Relaxed surfaces of Fe8Al (I4/mmm)

Miller indices refer to the conventional cell with roughly a = 8.6 Å, c = 2.8 Å. A slab's termination, or an adsorbate's site, needn't be the most stable one. Unless it was free, the lattice is the bulk crystal's, which may come from another functional.

A (301) slab (6 Al and 48 Fe atoms, net moment 126 μB), relaxed in r2SCAN:
54
Lattice="7.4841 0 0 2.6218 7.0099 0 0 0 24.427" pbc="T T F"
Al 3.447 2.391 6.925
Fe 5.076 0.09 7.129
Fe 5.98 2.433 7.14
Fe 8.382 2.416 7.112
Fe 1.862 4.723 7.129
Fe 4.374 4.749 7.14
Fe 5.199 7.004 7.112
Fe 0.085 0.059 7.192
Fe 6.854 4.754 7.191
Fe 4.244 1.21 9.125
Fe 6.686 1.225 9.122
Fe 2.621 3.551 9.125
Fe 3.489 5.833 9.122
Al 1.727 1.198 9.174
Fe 5.112 3.546 9.152
Fe 7.612 3.526 9.165
Fe 5.969 5.895 9.165
Fe 8.477 5.88 9.15
Fe 4.952 0.016 11.166
Fe 3.362 2.332 11.181
Fe 5.856 2.328 11.194
Fe 8.349 2.37 11.229
Fe 1.749 4.632 11.166
Fe 4.232 4.669 11.194
Fe 6.738 4.674 11.201
Fe 5.145 6.989 11.229
Al 10.102 7.007 11.185
Fe 1.62 1.124 13.226
Fe 4.126 1.129 13.233
Fe 7.493 3.427 13.198
Fe 2.502 3.469 13.233
Fe 4.996 3.465 13.246
Fe 5.835 5.818 13.198
Al 8.362 5.8 13.242
Fe 6.609 1.165 13.261
Fe 3.406 5.782 13.261
Fe 5.737 2.246 15.302
Fe 3.247 2.252 15.275
Fe 8.23 2.272 15.262
Fe 4.114 4.587 15.302
Al 6.631 4.599 15.253
Fe 9.156 4.573 15.305
Fe 5.011 6.913 15.262
Fe 9.987 6.928 15.277
Fe 7.49 6.974 15.305
Fe 1.504 1.044 17.236
Fe 8.273 5.739 17.235
Fe 3.984 1.049 17.287
Fe 6.496 1.075 17.298
Fe 2.378 3.364 17.287
Fe 7.461 3.381 17.315
Fe 3.282 5.708 17.298
Fe 5.78 5.803 17.315
Al 4.911 3.406 17.502

A (101) slab (4 Al and 32 Fe atoms, net moment 85.3 μB), relaxed in r2SCAN:
36
Lattice="6.2105 0 0 0.3511 6.2006 0 0 0 24.3701" pbc="T T F"
Fe 2.446 0.277 7.222
Fe 0.415 2.427 7.222
Fe 4.62 4.365 7.212
Al 6.537 6.178 7.79
Fe 4.283 2.059 8.013
Fe 2.298 4.159 8.013
Fe 6.206 3.923 8.939
Fe 4.267 5.974 8.939
Fe 1.952 1.845 8.961
Fe 5.853 1.627 9.84
Fe 1.955 5.752 9.84
Fe 3.897 3.682 9.88
Fe 3.561 1.391 10.811
Fe 1.59 3.476 10.811
Al 5.855 5.533 10.832
Fe 1.248 1.18 11.702
Fe 5.506 3.195 11.699
Fe 3.501 5.316 11.699
Fe 5.16 1.015 12.671
Fe 3.207 3.031 12.668
Fe 1.305 5.094 12.671
Al 5.162 4.878 13.538
Fe 2.865 0.734 13.559
Fe 0.895 2.819 13.559
Fe 0.559 0.528 14.491
Fe 4.813 2.583 14.53
Fe 2.851 4.659 14.53
Fe 4.46 0.287 15.431
Fe 2.503 2.365 15.409
Fe 0.539 4.437 15.431
Fe 2.157 0.051 16.357
Fe 0.173 2.151 16.357
Al 4.48 4.233 16.58
Fe 4.041 1.783 17.148
Fe 2.009 3.933 17.148
Fe 6.397 6.045 17.159

A (001) slab (8 Al and 64 Fe atoms, net moment 171.9 μB), relaxed in r2SCAN:
72
Lattice="8.5311 0 0 0 8.5311 0 0 0 24.476" pbc="T T F"
Al 0 0 6.998
Fe 2.75 2.75 7.147
Fe 5.781 2.75 7.147
Fe 2.75 5.781 7.147
Fe 5.781 5.781 7.147
Fe 2.843 0 7.171
Fe 5.688 0 7.171
Fe 0 2.843 7.171
Fe 0 5.688 7.171
Fe 1.428 1.428 8.515
Fe 7.103 1.428 8.515
Fe 1.428 7.103 8.515
Fe 7.103 7.103 8.515
Fe 4.266 1.452 8.571
Fe 1.452 4.266 8.571
Al 4.266 4.266 8.558
Fe 7.079 4.266 8.571
Fe 4.266 7.079 8.571
Al 0 0 10.004
Fe 2.837 0 10.033
Fe 5.694 0 10.033
Fe 0 2.837 10.033
Fe 0 5.694 10.033
Fe 2.82 2.82 10.061
Fe 5.711 2.82 10.061
Fe 2.82 5.711 10.061
Fe 5.711 5.711 10.061
Fe 1.45 1.45 11.466
Fe 4.266 1.43 11.521
Fe 7.081 1.45 11.466
Fe 1.43 4.266 11.521
Al 4.266 4.266 11.546
Fe 7.101 4.266 11.521
Fe 1.45 7.081 11.466
Fe 4.266 7.101 11.521
Fe 7.081 7.081 11.466
Al 0 0 12.93
Fe 2.835 0 12.955
Fe 5.696 0 12.955
Fe 0 2.835 12.955
Fe 2.816 2.816 13.01
Fe 5.715 2.816 13.01
Fe 0 5.696 12.955
Fe 2.816 5.715 13.01
Fe 5.715 5.715 13.01
Fe 1.446 1.446 14.415
Fe 4.266 1.429 14.443
Fe 7.086 1.446 14.415
Fe 1.429 4.266 14.443
Fe 7.102 4.266 14.443
Fe 1.446 7.086 14.415
Fe 4.266 7.102 14.443
Fe 7.086 7.086 14.415
Al 4.266 4.266 14.472
Al 0 0 15.918
Fe 2.813 0 15.905
Fe 5.718 0 15.905
Fe 0 2.813 15.905
Fe 0 5.718 15.905
Fe 2.837 2.837 15.961
Fe 5.694 2.837 15.961
Fe 2.837 5.694 15.961
Fe 5.694 5.694 15.961
Fe 4.266 1.422 17.305
Fe 1.516 1.516 17.329
Fe 7.015 1.516 17.329
Fe 1.422 4.266 17.305
Fe 7.109 4.266 17.305
Fe 1.516 7.015 17.329
Fe 7.015 7.015 17.329
Fe 4.266 7.109 17.305
Al 4.266 4.266 17.478

A (211) slab (5 Al and 40 Fe atoms, net moment 106.6 μB), relaxed in r2SCAN:
45
Lattice="6.2105 0 0 -1.0532 7.4097 0 0 0 25.0419" pbc="T T F"
Fe 2.667 0.125 7.208
Fe 2.333 2.592 7.215
Fe 1.985 5.036 7.183
Al -0.424 5.727 7.68
Fe 0.334 0.858 7.834
Fe 0.017 3.243 7.856
Fe 3.508 6.398 8.547
Fe 3.911 3.911 8.615
Fe 4.235 1.429 8.651
Fe 1.924 1.889 9.445
Fe 1.606 4.374 9.424
Fe 1.256 6.818 9.413
Al 6.188 0.014 10.2
Fe 5.836 2.524 10.154
Fe 5.503 4.93 10.161
Fe 3.85 0.559 10.974
Fe 3.555 3.045 10.973
Fe 3.21 5.523 10.953
Fe 0.895 6.04 11.75
Fe 1.643 1.105 11.769
Fe 1.241 3.575 11.751
Al 5.508 1.666 12.521
Fe 5.16 4.182 12.49
Fe 4.804 6.559 12.552
Fe 3.163 2.226 13.273
Fe 2.858 4.701 13.292
Fe 2.512 7.166 13.291
Fe 1.251 0.287 14.069
Fe 0.956 2.772 14.068
Fe 0.543 5.218 14.089
Al 4.829 3.317 14.842
Fe 5.181 0.808 14.888
Fe 4.461 5.811 14.881
Fe 2.882 1.442 15.597
Fe 2.497 3.923 15.629
Fe 2.147 6.367 15.618
Fe 0.571 1.903 16.391
Fe -0.158 6.83 16.427
Fe 0.245 4.343 16.495
Fe 4.789 0.089 17.185
Fe 4.472 2.473 17.208
Al 4.178 5.014 17.362
Fe 2.473 0.739 17.827
Fe 2.14 3.206 17.833
Fe 1.768 5.705 17.859

A (411) slab (7 Al and 56 Fe atoms, net moment 148.9 μB), relaxed in r2SCAN with the first 21 atoms held:
63
Lattice="7.4841 0 0 3.1144 8.4736 0 0 0 25.4585" pbc="T T F"
Fe 3.244 4.537 11.042
Fe 8.229 4.535 11.04
Fe 5.736 4.503 11.074
Fe 1.619 2.265 11.608
Fe 4.117 2.267 11.61
Fe 6.61 2.299 11.576
Al 0 0 12.172
Fe 2.53 0.018 12.191
Fe 8.068 8.455 12.154
Fe 6.481 6.207 12.734
Fe 8.98 6.209 12.736
Fe 3.988 6.175 12.768
Fe 2.37 3.938 13.305
Fe 7.355 3.936 13.303
Fe 4.862 3.97 13.271
Fe 3.206 1.653 13.848
Fe 0.782 1.69 13.886
Al 5.736 1.672 13.867
Fe 4.733 7.879 14.429
Fe 7.232 7.881 14.431
Fe 9.725 7.846 14.463
Al 8.212 3.438 7.13
Fe 5.626 3.376 7.155
Fe 3.239 3.578 7.199
Fe 1.734 1.21 7.684
Fe 6.707 1.241 7.739
Fe 4.194 1.251 7.726
Fe 3.21 7.422 8.244
Fe 8.195 7.437 8.242
Fe 5.694 7.493 8.169
Fe 4.121 5.143 8.734
Al 6.654 5.16 8.705
Fe 9.197 5.191 8.72
Fe 7.44 2.849 9.426
Fe 2.459 2.883 9.362
Fe 4.954 2.895 9.372
Fe 0.865 0.607 9.866
Fe 3.34 0.58 9.92
Fe 5.849 0.596 9.932
Al 4.861 6.791 10.48
Fe 7.38 6.813 10.472
Fe 9.813 6.769 10.452
Fe 3.09 5.642 15.023
Fe 5.587 5.593 15.002
Fe 8.095 5.624 15.018
Al 4.008 3.347 15.554
Fe 1.489 3.355 15.569
Fe 6.534 3.384 15.578
Fe 4.881 1.026 16.146
Fe 2.405 1.082 16.1
Fe 7.376 1.066 16.09
Fe 3.813 7.249 16.719
Fe 6.299 7.247 16.677
Fe 8.801 7.255 16.773
Fe 4.838 5.03 17.281
Fe 7.24 5.041 17.283
Al 2.297 5.01 17.43
Fe 5.658 2.718 17.721
Fe 3.174 2.613 17.829
Fe 8.157 2.708 17.769
Fe 1.646 0.45 18.241
Fe 4.174 0.356 18.274
Fe 6.657 0.495 18.29
